Relaxed crystal structures

FeF3 (I-4), relaxed in r2SCAN+U:
{"group": "I-4", "cell": {"a": 6.542, "c": 6.158}, "sites": [["Fe", "2a", 0, 0, 0], ["Fe", "2c", 0, 0.5, 0.25], ["F", "8g", 0.0487, 0.1961, 0.208], ["F", "4f", 0, 0.5, 0.5426]]}

FeF3 (Pnma), relaxed in r2SCAN+U:
{"group": "Pnma", "cell": {"a": 5.102, "b": 7.253, "c": 4.625}, "sites": [["Fe", "4c", 0.3699, 0.25, 0.0523], ["F", "4c", 0.5678, 0.25, 0.6971], ["F", "8d", 0.145, 0.0854, 0.2959]]}

FeF3 (I-4), relaxed in r2SCANh:
{"group": "I-4", "cell": {"a": 6.561, "c": 6.124}, "sites": [["Fe", "2a", 0, 0, 0], ["Fe", "2c", 0, 0.5, 0.25], ["F", "8g", 0.0399, 0.197, 0.2072], ["F", "4f", 0, 0.5, 0.5424]]}

FeF3 (P41212), relaxed in r2SCAN+U:
{"group": "P4_12_12", "cell": {"a": 5.061, "c": 9.226}, "sites": [["Fe", "4a", 0.1067, 0.1067, 0], ["F", "4a", 0.858, 0.858, 0], ["F", "8b", 0.1592, 0.3807, 0.1354]]}

FeF3 (P2221), relaxed in r2SCAN+U:
{"group": "P222_1", "cell": {"a": 6.056, "b": 3.773, "c": 3.861}, "sites": [["Fe", "2a", 0.2416, 0, 0], ["F", "2a", 0.8772, 0, 0], ["F", "2b", 0.1753, 0.5, 0], ["F", "2d", 0.5, 0.1841, 0.25]]}

FeF3 (C2/m), relaxed in r2SCAN+U:
{"group": "C2/m", "cell": {"a": 6.064, "b": 3.734, "c": 3.854, "beta": 93.09}, "sites": [["Fe", "2a", 0, 0, 0], ["F", "2c", 0, 0, 0.5], ["F", "4i", 0.3318, 0, 0.1169]]}
